Relaxed surfaces of SrIn2P2 (P63/mmc)

Miller indices refer to the conventional cell with roughly a = 4.1 Å, c = 17.8 Å. A slab's termination, or an adsorbate's site, needn't be the most stable one. Unless it was free, the lattice is the bulk crystal's, which may come from another functional.

A (10-10) slab (12 In, 12 P and 6 Sr atoms), relaxed in r2SCAN+rVV10:
30
Lattice="4.1054 0 0 0 17.8553 0 0 0 27.2513" pbc="T T F"
In 2.053 12.012 8.315
In 2.053 14.771 8.315
P 0 10.629 8.761
P 0 16.154 8.761
Sr 2.053 0.262 10.094
Sr 2.053 8.666 10.094
In 0 11.969 11.219
In 0 14.814 11.219
P 0 1.964 11.303
P 0 6.963 11.303
P 2.053 10.853 12.322
P 2.053 15.93 12.322
In 2.053 3.067 12.442
In 2.053 5.86 12.442
Sr 0 0 13.626
Sr 0 8.928 13.626
In 2.053 11.995 14.809
In 2.053 14.788 14.809
P 2.053 1.925 14.93
P 2.053 7.003 14.93
P 0 10.892 15.948
P 0 15.891 15.948
In 0 3.041 16.032
In 0 5.886 16.032
Sr 2.053 9.189 17.157
Sr 2.053 17.593 17.157
P 0 1.701 18.49
P 0 7.227 18.49
In 2.053 3.084 18.937
In 2.053 5.843 18.937

A (10-11) slab (24 In, 24 P and 12 Sr atoms), relaxed in r2SCAN+rVV10 with the first 24 atoms held:
60
Lattice="8.2108 0 0 2.0527 18.2058 0 0 0 27.3827" pbc="T T F"
P 2.053 5.232 11.768
P 6.158 5.232 11.768
In 4.105 1.165 12.167
In 8.211 1.165 12.167
In 4.105 3.888 12.709
In 8.211 3.888 12.709
In 2.053 10.152 12.748
In 6.158 10.152 12.748
Sr 4.105 16.123 12.728
Sr 8.211 16.123 12.728
In 2.053 12.875 13.29
In 6.158 12.875 13.29
P 4.105 8.808 13.688
P 8.211 8.808 13.688
P 2.053 17.795 14.27
P 6.158 17.795 14.27
Sr 2.053 6.673 14.472
Sr 6.158 6.673 14.472
P 4.105 13.757 14.674
P 8.211 13.757 14.674
P 4.105 4.538 15.255
P 8.211 4.538 15.255
In 2.053 0.47 15.653
In 6.158 0.47 15.653
P 5.082 14.95 7.623
P 7.227 14.943 7.619
Sr 2.054 16.945 9.298
Sr 6.158 17.207 9.336
In 8.055 13.718 9.749
In 4.258 13.718 9.752
In 4.127 10.926 9.881
In 8.189 10.926 9.88
P 2.052 9.436 10.184
P 6.158 9.382 10.178
P 2.013 0.267 10.82
P 6.198 0.267 10.82
Sr 4.103 7.189 10.972
Sr 8.213 7.188 10.972
P 2.052 14.461 11.064
P 6.158 14.508 11.312
In 2.053 3.245 16.181
In 6.158 3.245 16.18
Sr 2.053 15.366 16.202
Sr 6.158 15.379 16.176
In 4.136 9.287 16.303
In 8.18 9.286 16.303
In 8.825 11.989 16.45
In 3.492 11.99 16.451
P 2.053 8.058 17.239
P 6.158 8.075 17.264
P 4.111 16.902 17.794
P 8.205 16.9 17.793
Sr 4.097 6.107 17.975
Sr 8.219 6.108 17.975
In 2.051 18.056 18.682
In 6.159 18.076 18.665
P 2.051 3.99 18.87
P 6.16 3.995 18.868
In 8.209 2.546 19.008
In 4.107 2.558 19.025

A (20-21) slab (24 In, 24 P and 12 Sr atoms), relaxed in r2SCAN+rVV10 with the first 25 atoms held:
60
Lattice="4.1054 0 0 2.0527 35.8871 0 0 0 28.3526" pbc="T T F"
P 4.105 19.229 12.01
P 2.053 10.228 12.305
Sr 2.053 35.183 12.407
P 4.105 24.25 12.51
P 2.053 15.249 12.805
In 4.105 29.242 13.007
Sr 4.105 8.179 13.292
In 2.053 20.241 13.302
In 4.105 32.005 13.282
In 2.053 23.004 13.577
P 2.053 1.109 13.779
P 2.053 27.995 14.074
Sr 4.105 17.063 14.176
P 2.053 6.131 14.279
P 2.053 33.017 14.574
In 2.053 11.122 14.776
In 4.105 2.121 15.071
In 2.053 13.885 15.051
Sr 4.105 25.947 15.061
In 4.105 4.884 15.346
P 2.053 18.877 15.548
P 4.105 9.876 15.843
Sr 4.105 34.83 15.945
P 2.053 23.898 16.048
P 4.105 14.897 16.343
In 2.053 11.778 8.365
In 2.053 14.508 8.629
P 4.105 10.367 8.704
Sr 4.105 35.525 8.99
P 4.105 15.822 9.242
In 2.053 32.694 9.477
Sr 2.053 8.293 9.786
In 2.053 29.882 10.047
P 4.105 1.368 10.161
P 4.105 28.346 10.501
P 4.105 6.457 10.743
Sr 2.053 17.647 10.708
P 4.105 33.357 11.048
In 4.105 11.44 11.282
In 2.053 2.427 11.377
Sr 2.053 26.199 11.507
In 4.105 14.268 11.557
In 2.053 5.217 11.726
In 2.053 28.849 16.58
Sr 2.053 8.065 16.79
In 4.105 19.867 16.787
In 2.053 31.778 16.89
In 4.105 22.693 17.076
P 4.105 0.668 17.396
Sr 2.053 16.482 17.644
P 4.105 27.696 17.613
P 4.105 6.032 17.903
In 2.053 1.938 18.07
P 4.105 32.479 18.077
In 2.053 4.659 18.34
Sr 2.053 25.839 18.597
P 4.105 18.32 19.109
In 2.053 19.638 19.711
P 4.105 23.775 19.652
In 2.053 22.366 19.999

A (21-30) slab (32 In, 32 P and 16 Sr atoms), relaxed in r2SCAN+rVV10:
80
Lattice="10.8619 0 0 0 17.8553 0 0 0 26.5984" pbc="T T F"
P 4.722 10.689 8.069
P 4.722 16.094 8.069
In 2.655 12.009 8.182
In 2.655 14.774 8.182
Sr 6.895 0.176 8.569
Sr 6.895 8.752 8.569
P 9.241 1.808 8.981
P 9.241 7.12 8.981
P 0.822 10.727 9.424
P 0.822 16.055 9.424
In 9.557 12.024 9.544
In 9.557 14.759 9.544
Sr 3.161 0.076 9.907
In 0.234 3.102 9.89
In 0.234 5.826 9.89
Sr 3.161 8.851 9.907
In 5.4 11.982 10.241
In 5.4 14.8 10.241
P 5.421 1.938 10.359
P 5.421 6.99 10.359
In 7.725 3.062 10.741
In 7.725 5.866 10.741
P 7.714 10.81 10.758
P 7.714 15.973 10.758
Sr 10.073 0.044 11.268
Sr 10.073 8.884 11.268
In 1.589 11.987 11.732
In 1.589 14.796 11.732
P 1.573 1.944 11.774
P 1.573 6.984 11.774
P 3.909 10.865 12.134
P 3.909 15.918 12.134
In 3.959 3.076 12.153
In 3.959 5.852 12.153
Sr 6.197 0.083 12.628
Sr 6.197 8.845 12.628
In 8.534 11.991 13.025
In 8.534 14.792 13.025
P 8.538 1.979 13.11
P 8.538 6.949 13.11
P 10.858 10.906 13.488
P 10.858 15.877 13.488
In 0 3.063 13.573
In 0 5.864 13.573
Sr 2.337 9.01 13.971
Sr 2.337 17.773 13.971
In 4.575 12.003 14.445
In 4.575 14.78 14.445
P 4.625 1.937 14.464
P 4.625 6.99 14.464
P 6.961 10.872 14.824
P 6.961 15.911 14.824
In 6.945 3.059 14.866
In 6.945 5.868 14.866
Sr 9.323 8.971 15.331
Sr 9.323 17.812 15.331
P 0.821 1.883 15.841
P 0.821 7.045 15.841
In 0.809 11.99 15.857
In 0.809 14.793 15.857
P 3.114 10.865 16.239
P 3.114 15.918 16.239
In 3.134 3.055 16.357
In 3.134 5.873 16.357
Sr 5.373 9.004 16.692
In 8.3 12.029 16.708
In 8.3 14.754 16.708
Sr 5.373 17.779 16.692
In 9.839 3.096 17.054
In 9.839 5.832 17.054
P 7.712 1.8 17.175
P 7.712 7.128 17.175
P 10.155 10.736 17.617
P 10.155 16.047 17.617
Sr 1.639 9.103 18.029
Sr 1.639 17.68 18.029
In 5.879 3.081 18.416
In 5.879 5.846 18.416
P 3.813 1.761 18.529
P 3.813 7.166 18.529
